Relaxed structures: P6/mmm VB2(10-11) on R3m InGaZnO4(11-20)

9 cells of VB2(10-11) on 2 of InGaZnO4(11-20), with [01-1-1] along [1-100]; the film is strained by −3.5% and −4.5% in the plane and +1.7% along its normal. The learned potential PET-MAD placed the film on the substrate, for up to three pairs of terminations. DFT then relaxed up to 6 Å on each side of the interface, with the rest of the substrate held and the rest of the film rigid, and the same atoms of each slab alone.

The interface (108 B, 22 Ga, 22 In, 88 O, 54 V and 22 Zn atoms), relaxed in r2SCAN+rVV10:
316
Lattice="5.7329 0 0 -1.911 17.1474 0 0 0 43.2" pbc="T T F"
O 3.889 4.18 7.058
O 3.836 7.833 7.088
O 0.067 12.754 7.058
O 0.014 16.407 7.088
O 0.313 2.14 7.168
O 1.783 5.733 7.201
O 2.224 10.713 7.168
O 3.694 14.306 7.201
In 1.935 3.436 7.316
Ga 3.629 6.018 7.33
In 3.846 12.01 7.316
Ga -0.193 14.592 7.33
Zn 0.366 0.28 7.427
Zn 2.277 8.854 7.427
O 2.913 2 8.729
In 4.801 3.05 8.729
O 1.027 8.067 8.697
Zn -0.905 8.566 8.71
O -0.908 10.573 8.729
In 0.979 11.623 8.729
O 2.938 16.641 8.697
Zn 1.006 17.14 8.71
Ga 0.924 6.088 8.81
Ga 2.835 14.662 8.81
O 4.77 6.097 8.873
O 0.949 14.671 8.873
O 0.88 4.138 9.042
O 2.791 12.712 9.042
O 3.869 8.072 10.422
O 0.047 16.645 10.422
O -0.022 1.939 10.459
In 1.912 2.963 10.486
O 3.788 4.095 10.453
Ga 3.816 6.053 10.49
O 1.916 6.177 10.467
Zn 1.932 8.552 10.479
O 1.889 10.513 10.459
In 3.823 11.536 10.486
O -0.034 12.669 10.453
Ga -0.006 14.627 10.49
O 3.827 14.751 10.467
Zn -1.89 17.125 10.479
Zn 2.867 0.006 12.115
O 2.867 1.974 12.115
In 4.777 3.033 12.115
O 0.956 4.107 12.115
Ga 0.956 6.055 12.115
O 4.777 6.074 12.115
O 0.956 8.024 12.115
Zn -0.956 8.58 12.115
O -0.956 10.547 12.115
In 0.956 11.607 12.115
O 2.867 12.68 12.115
O 0.955 14.647 12.115
Ga 2.867 14.629 12.115
O 2.867 16.597 12.115
Zn 0 0.006 13.77
O 0 1.974 13.77
In 1.911 3.033 13.77
O 3.822 4.107 13.77
O 1.911 6.074 13.77
Ga 3.822 6.055 13.77
O 3.822 8.024 13.77
Zn 1.911 8.58 13.77
O 1.911 10.547 13.77
In 3.822 11.607 13.77
O 0 12.68 13.77
Ga 0 14.629 13.77
O 3.822 14.647 13.77
O 0 16.597 13.77
Zn 2.867 0.006 15.425
O 2.867 1.974 15.425
In 4.777 3.033 15.425
O 0.956 4.107 15.425
Ga 0.956 6.055 15.425
O 4.777 6.074 15.425
O 0.956 8.024 15.425
Zn -0.956 8.58 15.425
O -0.956 10.547 15.425
In 0.956 11.607 15.425
O 2.867 12.68 15.425
O 0.955 14.647 15.425
Ga 2.867 14.629 15.425
O 2.867 16.597 15.425
Zn 0 0.006 17.08
O 0 1.974 17.08
In 1.911 3.033 17.08
O 3.822 4.107 17.08
O 1.911 6.074 17.08
Ga 3.822 6.055 17.08
O 3.822 8.024 17.08
Zn 1.911 8.58 17.08
O 1.911 10.547 17.08
In 3.822 11.607 17.08
O 0 12.68 17.08
Ga 0 14.629 17.08
O 3.822 14.647 17.08
O 0 16.597 17.08
Zn 2.867 0.006 18.735
O 2.867 1.974 18.735
In 4.777 3.033 18.735
O 0.956 4.107 18.735
Ga 0.956 6.055 18.735
O 4.777 6.074 18.735
O 0.956 8.024 18.735
Zn -0.956 8.58 18.735
O -0.956 10.547 18.735
In 0.956 11.607 18.735
O 2.867 12.68 18.735
O 0.955 14.647 18.735
Ga 2.867 14.629 18.735
O 2.867 16.597 18.735
Zn 0.04 0.045 20.347
Zn 1.952 8.584 20.308
O 1.967 10.536 20.326
In 3.856 11.645 20.34
O -0.043 1.993 20.431
In 1.872 3.024 20.376
O 3.767 4.093 20.36
O 1.9 6.074 20.375
Ga 3.794 6.055 20.358
O 3.828 8.014 20.375
Ga 0.029 14.59 20.415
O 3.844 14.643 20.396
O 0.012 16.576 20.39
O 0.062 12.677 20.466
O 0.928 8.097 21.894
O -0.928 10.536 21.94
Zn 1.119 17.126 21.868
O 2.837 1.892 22.048
O 0.943 4.144 22.006
O 4.742 6.01 21.989
Ga 0.906 6.104 22.026
Zn -0.949 8.589 22.011
O 2.813 12.656 21.978
In 4.687 3.241 22.096
In 1.054 11.345 22.076
Ga 2.991 14.585 22.123
O 1.035 14.815 22.106
O 2.997 16.583 22.083
Zn 2.046 8.442 23.494
In 3.888 11.651 23.508
In 1.813 2.99 23.607
O 3.506 4.261 23.63
Ga 3.698 6.128 23.628
O 1.771 6.39 23.649
O 2.206 10.342 23.629
O 4.097 14.372 23.624
Zn 5.429 0.273 23.679
O -0.15 2.195 23.685
O 4.039 8.011 23.704
O 0.198 12.349 23.734
Ga 0.228 14.21 23.699
O 0.218 16.321 24.528
B 3.025 2.251 25.634
B 0.209 9.931 25.611
B 1.691 13.797 25.572
B -0.446 15.64 25.588
B 5.142 0.353 25.688
B 0.927 4.191 25.668
B 4.527 6.099 25.66
B 2.372 8.025 25.746
B 3.817 11.861 25.721
V 4.466 8.259 25.942
V 5.169 2.512 26.007
V 3.053 4.4 25.994
V 0.927 6.332 25.974
B 0.869 8.514 26.026
V 2.306 10.173 25.957
V 0.215 12.067 25.98
V 3.821 14.011 25.99
V 1.548 0.611 26.091
B 5.192 4.685 26.114
B 4.474 10.418 26.071
B 2.331 12.373 26.095
V 1.703 15.901 26.064
B 3.704 0.905 26.21
B 1.571 2.779 26.186
B 3.056 6.612 26.185
B 0.238 14.254 26.199
B 3.871 16.127 26.265
B 0.203 7.743 27.525
B 3.8 9.645 27.535
B 1.671 11.56 27.538
B 2.984 0.126 27.613
B 0.856 2.033 27.608
B 4.478 3.922 27.559
B 2.343 5.828 27.564
B -0.453 13.455 27.561
B 3.189 15.35 27.617
V 5.141 0.392 27.939
V 3.017 2.3 27.924
V 0.895 4.205 27.922
V 4.498 6.107 27.904
V 2.352 8.021 27.942
V 0.221 9.92 27.905
V 3.828 11.827 27.902
V 1.707 13.742 27.908
V -0.404 15.624 27.973
B 0.906 6.383 28.243
B 4.509 8.285 28.236
B 2.371 10.191 28.234
B 0.248 12.091 28.249
B 1.548 0.661 28.281
B 5.162 2.572 28.276
B 3.044 4.467 28.255
B 3.867 13.988 28.279
B 1.751 15.899 28.274
B 4.426 1.757 29.579
B 2.307 3.663 29.573
B 0.181 5.567 29.565
B 3.79 7.471 29.559
B 1.659 9.377 29.562
B -0.468 11.274 29.559
B 3.143 13.177 29.572
B 1.027 15.087 29.579
B -1.093 16.996 29.586
V 2.978 0.125 29.935
V 0.847 2.033 29.934
V 4.459 3.939 29.922
V 2.333 5.842 29.915
V 0.207 7.743 29.917
V 3.814 9.65 29.915
V 1.689 11.554 29.913
V -0.432 13.45 29.921
V 3.181 15.357 29.939
B 5.122 0.394 30.253
B 2.999 2.3 30.253
B 0.876 4.205 30.253
B 4.485 6.11 30.253
B 2.362 8.015 30.253
B 0.239 9.921 30.253
B 3.848 11.826 30.253
B 1.725 13.731 30.253
B -0.398 15.636 30.253
B 2.279 1.492 31.57
B 0.155 3.397 31.57
B 3.765 5.302 31.57
B 1.642 7.207 31.57
B -0.482 9.113 31.57
B 3.128 11.018 31.57
B 1.005 12.923 31.57
B -1.119 14.828 31.57
B 2.491 16.734 31.57
V 4.433 1.764 31.91
V 2.31 3.67 31.91
V 0.187 5.575 31.91
V 3.796 7.48 31.91
V 1.673 9.386 31.91
V -0.45 11.291 31.91
V 3.159 13.196 31.91
V 1.036 15.101 31.91
V -1.087 17.007 31.91
B 2.98 0.135 32.241
B 0.856 2.041 32.241
B 4.466 3.946 32.241
B 2.343 5.851 32.241
B 0.219 7.756 32.241
B 3.829 9.662 32.241
B 1.706 11.567 32.241
B -0.418 13.472 32.241
B 3.192 15.377 32.241
B 0.139 1.235 33.559
B 3.748 3.14 33.559
B 1.625 5.046 33.559
B -0.498 6.951 33.559
B 3.111 8.856 33.559
B 0.988 10.762 33.559
B -1.135 12.667 33.559
B 2.474 14.572 33.559
B 0.351 16.477 33.559
V 2.293 1.507 33.859
V 0.169 3.412 33.859
V 3.779 5.317 33.859
V 1.656 7.223 33.859
V -0.468 9.128 33.859
V 3.142 11.033 33.859
V 1.019 12.938 33.859
V -1.105 14.844 33.859
V 2.505 16.749 33.859
B 4.436 1.769 34.237
B 2.313 3.674 34.237
B 0.189 5.58 34.237
B 3.799 7.485 34.237
B 1.676 9.39 34.237
B -0.448 11.295 34.237
B 3.162 13.201 34.237
B 1.039 15.106 34.237
B -1.085 17.011 34.237
B 3.772 1.024 35.738
V 0.195 1.299 35.745
B 1.649 2.929 35.738
V 3.805 3.204 35.745
B -0.475 4.835 35.738
V 1.682 5.109 35.745
B 3.135 6.74 35.738
V -0.442 7.014 35.745
B 1.012 8.645 35.738
V 3.168 8.92 35.745
B -1.112 10.55 35.738
V 1.045 10.825 35.745
B 2.498 12.456 35.738
V -1.079 12.73 35.745
B 0.374 14.361 35.738
V 2.531 14.636 35.745
B -1.749 16.266 35.738
V 0.408 16.541 35.745
B 2.294 1.511 36.233
B 0.171 3.417 36.233
B 3.781 5.322 36.233
B 1.657 7.227 36.233
B -0.466 9.133 36.233
B 3.144 11.038 36.233
B 1.02 12.943 36.233
B -1.103 14.848 36.233
B 2.507 16.754 36.233

The strained slab of P6/mmm VB2(10-11) alone (108 B and 54 V atoms), relaxed in r2SCAN+rVV10:
162
Lattice="5.7329 0 0 -1.911 17.1474 0 0 0 24" pbc="T T F"
B 5.12 0.385 6.694
B 2.997 2.29 6.694
B 0.873 4.196 6.694
B 4.483 6.101 6.694
B 2.359 8.006 6.694
B 0.236 9.911 6.694
B 3.846 11.816 6.694
B 1.722 13.722 6.694
B -0.401 15.627 6.694
B 3.632 0.862 7.12
B 1.509 2.767 7.12
B 5.119 4.672 7.12
B 2.995 6.577 7.12
B 0.872 8.483 7.12
B 4.482 10.388 7.12
B 2.358 12.293 7.12
B 0.235 14.198 7.12
B 3.845 16.104 7.12
V 1.485 0.597 7.151
V 5.095 2.503 7.151
V 2.972 4.408 7.151
V 0.848 6.313 7.151
V 4.458 8.218 7.151
V 2.335 10.124 7.151
V 0.211 12.029 7.151
V 3.821 13.934 7.151
V 1.698 15.839 7.151
B 2.975 0.124 8.654
B 0.852 2.03 8.654
B 4.462 3.935 8.654
B 2.338 5.84 8.654
B 0.215 7.745 8.654
B 3.825 9.651 8.654
B 1.701 11.556 8.654
B -0.422 13.461 8.654
B 3.188 15.367 8.654
V 5.117 0.384 9.023
V 2.994 2.289 9.023
V 0.871 4.195 9.023
V 4.48 6.1 9.023
V 2.357 8.005 9.023
V 0.234 9.91 9.023
V 3.843 11.816 9.023
V 1.72 13.721 9.022
V -0.403 15.626 9.023
B 1.538 0.656 9.348
B 5.147 2.562 9.348
B 3.024 4.467 9.348
B 0.901 6.372 9.348
B 4.511 8.277 9.348
B 2.387 10.183 9.348
B 0.264 12.088 9.348
B 3.874 13.993 9.348
B 1.75 15.898 9.348
B 4.423 1.748 10.657
B 2.299 3.654 10.657
B 0.176 5.559 10.657
B 3.786 7.464 10.657
B 1.662 9.37 10.657
B -0.461 11.275 10.657
B 3.149 13.18 10.657
B 1.025 15.085 10.657
B -1.098 16.991 10.657
V 2.966 0.115 11.015
V 0.843 2.02 11.015
V 4.452 3.925 11.015
V 2.329 5.831 11.015
V 0.206 7.736 11.015
V 3.815 9.641 11.015
V 1.692 11.546 11.015
V -0.431 13.452 11.015
V 3.178 15.357 11.015
B 5.12 0.389 11.337
B 2.997 2.294 11.337
B 0.874 4.2 11.337
B 4.484 6.105 11.337
B 2.36 8.01 11.337
B 0.237 9.915 11.337
B 3.846 11.821 11.337
B 1.723 13.726 11.337
B -0.4 15.631 11.337
B 2.277 1.486 12.654
B 0.154 3.392 12.654
B 3.763 5.297 12.654
B 1.64 7.202 12.654
B -0.483 9.107 12.654
B 3.126 11.013 12.654
B 1.003 12.918 12.654
B -1.12 14.823 12.654
B 2.489 16.729 12.654
V 4.432 1.759 12.993
V 2.308 3.664 12.993
V 0.185 5.57 12.993
V 3.795 7.475 12.993
V 1.671 9.38 12.993
V -0.452 11.286 12.993
V 3.158 13.191 12.993
V 1.034 15.096 12.993
V -1.089 17.001 12.993
B 2.978 0.13 13.325
B 0.855 2.035 13.325
B 4.464 3.941 13.325
B 2.341 5.846 13.325
B 0.218 7.751 13.325
B 3.827 9.656 13.325
B 1.704 11.562 13.325
B -0.419 13.467 13.325
B 3.19 15.372 13.325
B 0.137 1.23 14.643
B 3.747 3.135 14.643
B 1.624 5.041 14.643
B -0.5 6.946 14.643
B 3.11 8.851 14.643
B 0.987 10.756 14.643
B -1.137 12.662 14.643
B 2.473 14.567 14.643
B 0.35 16.472 14.643
V 2.291 1.502 14.943
V 0.168 3.407 14.943
V 3.777 5.312 14.943
V 1.654 7.217 14.943
V -0.469 9.123 14.943
V 3.14 11.028 14.943
V 1.017 12.933 14.943
V -1.106 14.838 14.943
V 2.503 16.744 14.943
B 4.434 1.764 15.321
B 2.311 3.669 15.321
B 0.188 5.574 15.321
B 3.797 7.48 15.321
B 1.674 9.385 15.321
B -0.449 11.29 15.321
B 3.16 13.195 15.321
B 1.037 15.101 15.321
B -1.086 17.006 15.321
B 3.77 1.019 16.822
V 0.194 1.293 16.829
B 1.647 2.924 16.822
V 3.803 3.199 16.829
B -0.477 4.83 16.822
V 1.68 5.104 16.829
B 3.133 6.735 16.822
V -0.443 7.009 16.829
B 1.01 8.64 16.822
V 3.166 8.915 16.829
B -1.113 10.545 16.822
V 1.043 10.82 16.829
B 2.496 12.451 16.822
V -1.08 12.725 16.829
B 0.373 14.356 16.822
V 2.529 14.63 16.829
B -1.75 16.261 16.822
V 0.406 16.536 16.829
B 2.293 1.506 17.316
B 0.169 3.412 17.316
B 3.779 5.317 17.316
B 1.656 7.222 17.316
B -0.468 9.127 17.316
B 3.142 11.033 17.316
B 1.019 12.938 17.316
B -1.105 14.843 17.316
B 2.505 16.748 17.316
